Relaxed structures from a DFT study of gaseous 1,4-C6H4(NH2)2; name: 1,4-diaminobenzene

They can include metastable forms and fragments. An ion may have rearranged or come apart. Learned potentials proposed many of the starting structures.

The neutral form of the molecule with SMILES Nc1ccc(N)cc1 (6 C, 8 H and 2 N atoms, singlet), relaxed in ωB97X-D3(BJ):
16
pbc="F F F"
N 2.785 0.076 -0.486
C 1.402 0.025 -0.218
C 0.623 -1.057 -0.648
C -0.753 -1.082 -0.433
C -1.402 -0.025 0.217
N -2.785 -0.076 0.486
C -0.624 1.057 0.648
C 0.753 1.082 0.433
H 3.215 -0.832 -0.582
H 3.305 0.647 0.165
H 1.103 -1.894 -1.165
H -1.336 -1.944 -0.775
H -3.305 -0.646 -0.165
H -3.215 0.832 0.582
H -1.103 1.894 1.165
H 1.336 1.944 0.775

The cation of the molecule with SMILES Nc1ccc(N)cc1 (6 C, 8 H and 2 N atoms, charge +1, doublet), relaxed in ωB97X-D3(BJ):
16
pbc="F F F"
N 2.733 -0.026 -0.283
C 1.402 -0.013 -0.145
C 0.611 -1.105 -0.628
C -0.747 -1.093 -0.487
C -1.402 0.013 0.145
N -2.733 0.026 0.283
C -0.611 1.106 0.627
C 0.747 1.093 0.487
H 3.207 -0.798 -0.726
H 3.302 0.736 0.053
H 1.106 -1.952 -1.111
H -1.346 -1.929 -0.857
H -3.302 -0.737 -0.053
H -3.207 0.798 0.726
H -1.106 1.952 1.111
H 1.346 1.929 0.858

The neutral form of the molecule with SMILES [NH]c1ccc(N)cc1 (6 C, 7 H and 2 N atoms, doublet), relaxed in ωB97X-D3(BJ):
15
pbc="F F F"
N 2.978 -0.202 0.284
C 1.662 -0.094 0.147
C 0.992 0.397 -1.028
C -0.382 0.478 -1.096
C -1.185 0.076 -0.003
N -2.561 0.197 -0.059
C -0.552 -0.409 1.169
C 0.819 -0.493 1.244
H 3.435 0.119 -0.572
H 1.6 0.709 -1.883
H -0.866 0.859 -2.001
H -2.984 0.281 -0.968
H -3.101 -0.334 0.605
H -1.17 -0.716 2.018
H 1.313 -0.868 2.143

The cation of the molecule with SMILES [NH]c1ccc(N)cc1 (6 C, 7 H and 2 N atoms, charge +1, singlet), relaxed in ωB97X-D3(BJ):
15
pbc="F F F"
N 2.821 0.544 0.593
C 1.6 0.282 0.331
C 0.642 1.404 0.353
C -0.668 1.219 0.089
C -1.151 -0.111 -0.223
N -2.422 -0.3 -0.48
C -0.239 -1.245 -0.254
C 1.069 -1.059 0.009
H 3.419 -0.286 0.557
H 1.051 2.39 0.593
H -1.378 2.05 0.104
H -3.083 0.467 -0.466
H -2.787 -1.218 -0.702
H -0.638 -2.234 -0.494
H 1.767 -1.901 -0.01

The anion of the molecule with SMILES [NH]c1ccc(N)cc1 (6 C, 7 H and 2 N atoms, charge -1, singlet), relaxed in ωB97X-D3(BJ):
15
pbc="F F F"
N 2.83 -1.096 -0.21
C 1.589 -0.636 -0.086
C 1.037 0.259 -1.082
C -0.25 0.765 -0.999
C -1.12 0.446 0.065
N -2.474 0.967 0.168
C -0.62 -0.417 1.049
C 0.668 -0.941 0.989
H 3.029 -1.703 0.586
H 1.686 0.528 -1.922
H -0.608 1.442 -1.788
H -2.471 1.981 0.195
H -3.029 0.698 -0.637
H -1.277 -0.681 1.887
H 1.012 -1.614 1.785

The neutral form of the molecule with SMILES Nc1cc[c]cc1 (6 C, 6 H and 1 N atoms, doublet), relaxed in ωB97X-D3(BJ):
13
pbc="F F F"
N 1.961 -0.491 0.535
C 0.643 -0.161 0.185
C -0.332 -1.165 0.071
C -1.662 -0.839 -0.223
C -1.964 0.496 -0.394
C -1.05 1.525 -0.295
C 0.275 1.182 0.002
H 2.238 -1.432 0.301
H 2.656 0.183 0.253
H -0.048 -2.212 0.219
H -2.418 -1.626 -0.311
H -1.331 2.573 -0.439
H 1.032 1.967 0.096

The cation of the molecule with SMILES Nc1cc[c]cc1 (6 C, 6 H and 1 N atoms, charge +1, triplet), relaxed in ωB97X-D3(BJ):
13
pbc="F F F"
N 1.817 -0.418 0.756
C 0.618 -0.142 0.257
C -0.439 -1.119 0.361
C -1.681 -0.831 -0.158
C -1.833 0.422 -0.762
C -0.856 1.415 -0.899
C 0.389 1.131 -0.383
H 2.579 0.246 0.699
H 2.009 -1.302 1.211
H -0.239 -2.077 0.851
H -2.506 -1.547 -0.098
H -1.066 2.369 -1.39
H 1.207 1.853 -0.448

The anion of the molecule with SMILES Nc1cc[c]cc1 (6 C, 6 H and 1 N atoms, charge -1, singlet), relaxed in ωB97X-D3(BJ):
13
pbc="F F F"
N 2.007 -0.493 0.583
C 0.655 -0.161 0.219
C -0.323 -1.151 0.092
C -1.647 -0.8 -0.23
C -2.116 0.521 -0.446
C -1.073 1.47 -0.295
C 0.264 1.167 0.025
H 2.262 -1.404 0.222
H 2.656 0.187 0.208
H -0.045 -2.205 0.248
H -2.356 -1.642 -0.316
H -1.297 2.542 -0.435
H 1.012 1.968 0.126
